Relaxed surfaces of ReBe3 (Pm-3m)

Miller indices refer to the conventional cell with roughly a = 3.4 Å. A slab's termination, or an adsorbate's site, needn't be the most stable one. Unless it was free, the lattice is the bulk crystal's, which may come from another functional.

A (111) slab (21 Be and 7 Re atoms), relaxed in PBEsol:
28
Lattice="4.7566 0 0 2.3783 4.1193 0 0 0 26.1711" pbc="T T F"
Be 2.378 0.044 7.119
Be 1.227 2.038 7.119
Be 3.529 2.038 7.119
Re 0 0 7.468
Be 1.195 0.69 9.202
Be 3.561 0.69 9.202
Be 2.378 2.739 9.202
Re 4.757 2.746 9.221
Re 2.378 1.373 11.147
Be 4.757 1.408 11.153
Be 3.598 3.415 11.153
Be 5.915 3.415 11.153
Re 0 0 13.086
Be 2.378 0 13.086
Be 1.189 2.06 13.086
Be 3.567 2.06 13.086
Be 1.219 0.704 15.018
Be 3.537 0.704 15.018
Be 2.378 2.711 15.018
Re 4.757 2.746 15.024
Re 2.378 1.373 16.951
Be 4.757 1.38 16.969
Be 3.574 3.429 16.969
Be 5.939 3.429 16.969
Re 0 0 18.703
Be 3.606 2.082 19.052
Be 5.907 2.082 19.052
Be 4.757 4.075 19.052

A (100) slab (15 Be and 5 Re atoms), relaxed in PBEsol with the first 8 atoms held:
20
Lattice="3.3634 0 0 0 3.3634 0 0 0 29.6553" pbc="T T F"
Be 1.682 0 12.305
Be 0 1.682 12.305
Re 0 0 13.987
Be 1.682 1.682 13.987
Be 1.682 0 15.668
Be 0 1.682 15.668
Re 0 0 17.35
Be 1.682 1.682 17.35
Be 1.682 1.682 7.228
Re 0 0 7.42
Be 1.682 0 8.928
Be 0 1.682 8.928
Re 0 0 10.62
Be 1.682 1.682 10.703
Be 1.682 0 19.018
Be 0 1.682 19.018
Re 0 0 20.644
Be 1.682 1.682 20.987
Be 1.682 0 22.412
Be 0 1.682 22.412

A (110) slab (42 Be and 14 Re atoms), relaxed in PBEsol:
56
Lattice="4.7566 0 0 0 6.7268 0 0 0 31.1679" pbc="T T F"
Be 1.144 5.045 7.407
Be 3.613 5.045 7.407
Be 2.378 0.033 8.227
Be 2.378 3.33 8.227
Re 0 3.448 8.602
Re 0 6.642 8.602
Be 1.211 1.682 9.491
Be 3.546 1.682 9.491
Be 1.185 5.045 9.698
Be 3.572 5.045 9.698
Be 0 0.002 10.83
Re 2.378 0.037 10.825
Re 2.378 3.326 10.825
Be 0 3.361 10.83
Be 1.209 1.682 12.013
Be 3.548 1.682 12.013
Be 1.242 5.045 12.054
Be 3.514 5.045 12.054
Re 0 0.027 13.206
Re 0 3.337 13.206
Be 2.378 3.382 13.193
Be 2.378 6.708 13.193
Be 1.194 1.682 14.405
Be 3.562 1.682 14.405
Be 1.192 5.045 14.373
Be 3.565 5.045 14.373
Be 0 0 15.584
Re 2.378 0 15.584
Be 0 3.363 15.584
Re 2.378 3.363 15.584
Be 1.192 1.682 16.795
Be 3.565 1.682 16.795
Be 1.194 5.045 16.763
Be 3.562 5.045 16.763
Be 2.378 0.019 17.975
Be 2.378 3.344 17.975
Re 0 3.39 17.962
Re 0 6.7 17.962
Be 1.242 1.682 19.114
Be 3.514 1.682 19.114
Be 1.209 5.045 19.155
Be 3.548 5.045 19.155
Be 0 3.366 20.338
Re 2.378 3.4 20.343
Be 0 6.724 20.338
Re 2.378 6.69 20.343
Be 1.185 1.682 21.47
Be 3.572 1.682 21.47
Be 1.211 5.045 21.677
Be 3.546 5.045 21.677
Re 0 0.085 22.566
Re 0 3.279 22.566
Be 2.378 3.397 22.941
Be 2.378 6.693 22.941
Be 1.144 1.682 23.761
Be 3.613 1.682 23.761

A (211) slab (48 Be and 16 Re atoms), relaxed in PBEsol:
64
Lattice="4.7566 0 0 0 11.6511 0 0 0 25.5048" pbc="T T F"
Be 1.122 0.097 7.355
Be 3.634 0.097 7.355
Be 2.378 2.013 7.785
Be 2.378 7.786 7.99
Re 0 1.891 8.162
Re 0 7.753 8.223
Be 1.228 3.889 8.407
Be 3.529 3.889 8.407
Be 1.197 9.68 8.464
Be 3.559 9.68 8.464
Be 0 5.727 9.246
Be 0 11.615 9.332
Re 2.378 11.59 9.32
Re 2.378 5.736 9.374
Be 1.198 1.915 10.022
Be 3.559 1.915 10.022
Be 1.197 7.7 10.026
Be 3.559 7.7 10.026
Re 0 3.858 10.679
Be 2.378 3.862 10.682
Re 0 9.692 10.689
Be 2.378 9.684 10.668
Be 1.216 5.778 11.365
Be 3.541 5.778 11.365
Be 1.202 11.6 11.381
Be 3.555 11.6 11.381
Re 2.378 1.915 12.054
Be 0 1.97 12.082
Be 0 7.788 12.095
Re 2.378 7.759 12.075
Be 1.175 3.882 12.751
Be 3.581 3.882 12.751
Be 1.203 9.711 12.754
Be 3.554 9.711 12.754
Re 0 5.834 13.43
Be 2.378 5.805 13.41
Be 2.378 11.623 13.423
Re 0 0.027 13.451
Be 1.176 1.993 14.124
Be 3.58 1.993 14.124
Be 1.162 7.815 14.14
Be 3.594 7.815 14.14
Be 0 3.909 14.837
Re 2.378 3.901 14.815
Be 0 9.731 14.822
Re 2.378 9.735 14.826
Be 1.181 0.027 15.483
Be 3.576 0.027 15.483
Be 1.181 5.893 15.479
Be 3.575 5.893 15.479
Re 0 7.857 16.131
Re 0 2.003 16.185
Be 2.378 1.978 16.173
Be 2.378 7.866 16.259
Be 1.181 3.913 17.04
Be 3.576 3.913 17.04
Be 1.15 9.704 17.098
Be 3.606 9.704 17.098
Re 2.378 0.051 17.343
Re 2.378 5.84 17.282
Be 0 5.807 17.515
Be 0 11.58 17.72
Be 1.256 1.845 18.15
Be 3.5 1.845 18.15
